Relaxed structures: Pca21 ZrO2(210) on C2/c BiO2(100)

1 cell of ZrO2(210) on 2 of BiO2(100), with [001] along [010]; the film is strained by +1.6% and −2.6% in the plane and +0.8% along its normal. The learned potential PET-MAD placed the film on the substrate, for up to three pairs of terminations. DFT then relaxed up to 6 Å on each side of the interface, with the rest of the substrate held and the rest of the film rigid, and the same atoms of each slab alone.

The interface (32 Bi, 128 O and 32 Zr atoms), relaxed in r2SCAN+rVV10:
192
Lattice="5.1653 0 0 0 11.1246 0 0 0 56" pbc="T T F"
Bi 3.697 1.939 7.143
Bi 3.697 7.501 7.143
O 4.634 3.796 7.612
O 4.634 9.358 7.612
O 0.402 1.126 7.674
O 0.402 6.689 7.674
O 2.357 3.048 8.638
O 2.357 8.61 8.638
O 3.01 0.514 8.756
O 3.01 6.077 8.756
Bi 1.235 1.476 9.518
Bi 3.931 4.289 9.467
Bi 1.235 7.038 9.518
Bi 3.931 9.851 9.467
O 4.843 2.612 10.403
O 0.382 5.327 10.358
O 4.843 8.174 10.403
O 0.382 10.889 10.358
O 2.124 1.957 11.331
O 3.03 4.745 11.277
O 2.124 7.52 11.331
O 3.03 10.307 11.277
Bi 3.802 1.066 12.411
Bi 1.363 3.847 12.411
Bi 3.802 6.628 12.411
Bi 1.363 9.41 12.411
O 2.144 0.163 13.507
O 3.021 2.945 13.507
O 2.144 5.726 13.507
O 3.021 8.507 13.507
O 0.334 2.335 14.481
O 4.831 5.116 14.481
O 0.334 7.897 14.481
O 4.831 10.678 14.481
Bi 1.291 0.657 15.34
Bi 3.874 3.438 15.34
Bi 1.291 6.219 15.34
Bi 3.874 9 15.34
O 2.917 1.76 16.2
O 2.249 4.541 16.2
O 2.917 7.322 16.2
O 2.249 10.103 16.2
O 0.438 1.15 17.174
O 4.727 3.931 17.174
O 0.438 6.712 17.174
O 4.727 9.493 17.174
Bi 3.946 0.247 18.27
Bi 1.22 3.028 18.27
Bi 3.946 5.809 18.27
Bi 1.22 8.591 18.27
O 4.727 2.126 19.366
O 0.438 4.907 19.366
O 4.727 7.688 19.366
O 0.438 10.469 19.366
O 2.249 1.516 20.339
O 2.917 4.297 20.339
O 2.249 7.078 20.339
O 2.917 9.859 20.339
Bi 3.874 2.619 21.199
Bi 1.291 5.4 21.199
Bi 3.874 8.181 21.199
Bi 1.291 10.962 21.199
O 4.831 0.941 22.058
O 0.334 3.722 22.058
O 4.831 6.503 22.058
O 0.334 9.284 22.058
O 2.144 0.331 23.032
O 3.021 3.112 23.032
O 2.144 5.893 23.032
O 3.021 8.675 23.032
Bi 1.363 2.209 24.128
Bi 3.802 4.991 24.128
Bi 1.363 7.772 24.128
Bi 3.802 10.553 24.128
O 3.103 6.895 25.143
O 2.061 9.7 25.143
O 2.097 4.116 25.219
O 3.032 1.314 25.255
O 4.77 9.032 26.101
O 0.287 0.692 26.214
O 4.766 3.478 26.335
O 0.387 6.229 26.379
Bi 3.902 7.357 26.992
Bi 1.187 10.129 26.99
Bi 3.871 1.753 27.148
Bi 1.296 4.463 27.117
O 2.069 8.326 27.506
O 2.089 2.653 27.752
O 2.886 5.72 27.817
O 2.862 11.063 27.848
O 4.461 7.861 28.937
O 0.323 10.284 28.938
O 4.565 1.895 29.093
O 0.773 4.758 29.108
Bi 1.437 7.14 29.214
Bi 1.44 1.119 29.568
Zr 4.085 9.745 30.471
O 2.294 8.733 30.608
O 2.37 2.727 30.881
Zr 1.437 4.493 31.05
O 2.73 6.109 31.276
O 2.903 0.105 31.381
O 0.25 0.491 31.437
O 0.258 6.231 31.554
O 4.846 3.758 31.822
Zr 3.977 1.921 31.906
O 4.89 8.869 32.023
Zr 1.575 7.662 32.277
Zr 4.078 5.504 32.914
O 2.286 4.327 33.027
Zr 1.464 0.081 33.156
O 2.256 9.355 33.322
O 2.765 1.704 33.544
O 0.18 1.832 33.759
O 2.832 6.95 33.823
O 0.233 7.152 33.941
O 4.822 10.582 34.154
Zr 4.078 8.736 34.273
O 4.827 4.459 34.531
Zr 1.473 3.312 34.55
O 2.21 0.024 35.3
Zr 4.072 1.107 35.324
Zr 1.496 6.848 35.633
O 2.217 4.978 35.681
O 2.807 8.521 35.938
O 2.79 2.611 36.113
O 0.206 8.611 36.092
O 0.218 2.702 36.275
Zr 4.081 4.35 36.591
O 4.812 6.229 36.557
O 4.794 0.055 36.894
Zr 1.51 10.085 36.877
O 2.213 6.791 37.665
Zr 4.092 7.883 37.682
O 2.226 0.614 38.001
Zr 1.499 2.494 37.968
O 2.8 4.145 38.285
O 0.206 4.234 38.449
O 2.79 9.36 38.47
O 0.218 9.45 38.632
O 4.812 1.852 38.914
Zr 4.081 11.098 38.947
Zr 1.51 5.709 39.234
O 4.794 6.803 39.25
O 2.213 2.415 40.021
Zr 4.092 3.506 40.038
Zr 1.499 9.242 40.325
O 2.226 7.362 40.357
O 2.8 10.893 40.642
O 2.79 4.983 40.827
O 0.206 10.982 40.805
O 0.218 5.073 40.988
Zr 4.081 6.721 41.304
O 4.812 8.6 41.271
Zr 1.51 1.332 41.59
O 4.794 2.426 41.607
O 2.213 9.163 42.378
Zr 4.092 10.254 42.395
O 2.226 2.986 42.714
Zr 1.499 4.866 42.682
O 2.8 6.517 42.998
O 2.79 0.606 43.184
O 0.206 6.606 43.162
O 0.218 0.697 43.345
Zr 4.099 2.367 43.663
O 4.851 4.226 43.668
Zr 1.427 8.139 43.931
O 4.742 9.236 43.997
O 2.308 4.718 44.737
Zr 4.035 5.915 44.699
Zr 1.573 0.54 44.987
O 2.202 9.762 45.022
O 2.882 2.108 45.36
O 2.682 7.354 45.447
O 0.279 2.194 45.546
O 0.074 7.483 45.653
Zr 3.845 9.025 46.138
O 5.139 10.823 46.25
O 5.092 5.056 46.336
Zr 1.632 3.646 46.401
O 2.528 0.236 47.048
Zr 4.228 1.534 47.24
Zr 1.197 7.067 47.343
O 2.489 5.441 47.404
O 2.416 8.645 47.727
O 2.951 2.993 47.832
O 5.023 8.731 47.827
O 0.311 3.127 47.986
Zr 1.059 10.309 47.97
Zr 4.244 4.705 48.142
O 5.031 0.505 48.782
O 0.156 6.178 48.845

The strained slab of Pca21 ZrO2(210) alone (64 O and 32 Zr atoms), relaxed in r2SCAN+rVV10:
96
Lattice="5.1653 0 0 0 11.1246 0 0 0 32" pbc="T T F"
O 2.774 3.032 6.798
O 2.484 8.701 6.861
Zr 1.687 4.511 7.476
O 2.926 6.079 7.642
Zr 3.668 10.04 7.658
O 2.458 0.485 7.81
O 0.396 6.223 7.798
O 5.021 0.575 7.918
O 5.105 3.772 8.237
Zr 3.797 2.157 8.296
Zr 1.672 7.683 8.387
O 5.138 8.985 8.587
Zr 4.24 5.568 9.227
O 2.535 4.153 9.288
O 2.587 9.517 9.382
Zr 1.284 0.186 9.496
O 2.682 1.725 9.993
O 2.893 7.015 10.079
O 0.124 1.863 10.193
O 0.327 7.103 10.27
Zr 4.181 8.671 10.64
O 4.801 10.578 10.609
Zr 1.476 3.303 10.932
O 4.914 4.498 10.901
O 2.179 11.098 11.644
Zr 4.031 1.077 11.701
O 2.295 4.991 11.965
Zr 1.538 6.845 11.966
O 2.825 8.504 12.266
O 2.813 2.614 12.479
O 0.228 8.613 12.458
O 0.24 2.704 12.641
O 4.834 6.231 12.923
Zr 4.104 4.352 12.957
Zr 1.532 10.087 13.243
O 4.817 0.057 13.259
O 2.235 6.793 14.03
Zr 4.114 7.885 14.048
Zr 1.521 2.496 14.334
O 2.248 0.616 14.367
O 2.823 4.147 14.651
O 0.228 4.236 14.814
O 2.813 9.361 14.836
O 0.24 9.452 14.998
O 4.834 1.854 15.28
Zr 4.104 11.1 15.313
Zr 1.532 5.711 15.6
O 4.817 6.805 15.616
O 2.235 2.417 16.387
Zr 4.114 3.508 16.404
O 2.248 7.364 16.723
Zr 1.521 9.244 16.691
O 2.823 10.895 17.008
O 2.813 4.985 17.193
O 0.228 10.984 17.171
O 0.24 5.075 17.354
O 4.834 8.602 17.637
Zr 4.104 6.723 17.67
Zr 1.532 1.334 17.956
O 4.817 2.428 17.973
O 2.235 9.165 18.744
Zr 4.114 10.256 18.761
Zr 1.521 4.868 19.048
O 2.248 2.988 19.08
O 2.823 6.519 19.364
O 2.813 0.608 19.549
O 0.228 6.608 19.528
O 0.24 0.699 19.711
Zr 4.122 2.369 20.029
O 4.874 4.228 20.034
Zr 1.45 8.141 20.297
O 4.765 9.238 20.363
O 2.33 4.72 21.102
Zr 4.058 5.917 21.065
Zr 1.596 0.542 21.353
O 2.225 9.764 21.388
O 2.905 2.11 21.726
O 2.705 7.356 21.813
O 0.302 2.196 21.912
O 0.097 7.485 22.019
Zr 3.868 9.027 22.504
O 5.162 10.825 22.616
O 5.115 5.058 22.703
Zr 1.655 3.648 22.767
O 2.551 0.238 23.414
Zr 4.251 1.536 23.606
Zr 1.22 7.069 23.709
O 2.511 5.442 23.77
O 2.439 8.647 24.093
O 2.974 2.995 24.198
O 5.045 8.733 24.193
Zr 1.082 10.311 24.336
O 0.334 3.129 24.352
Zr 4.267 4.707 24.508
O 5.053 0.507 25.148
O 0.179 6.181 25.21
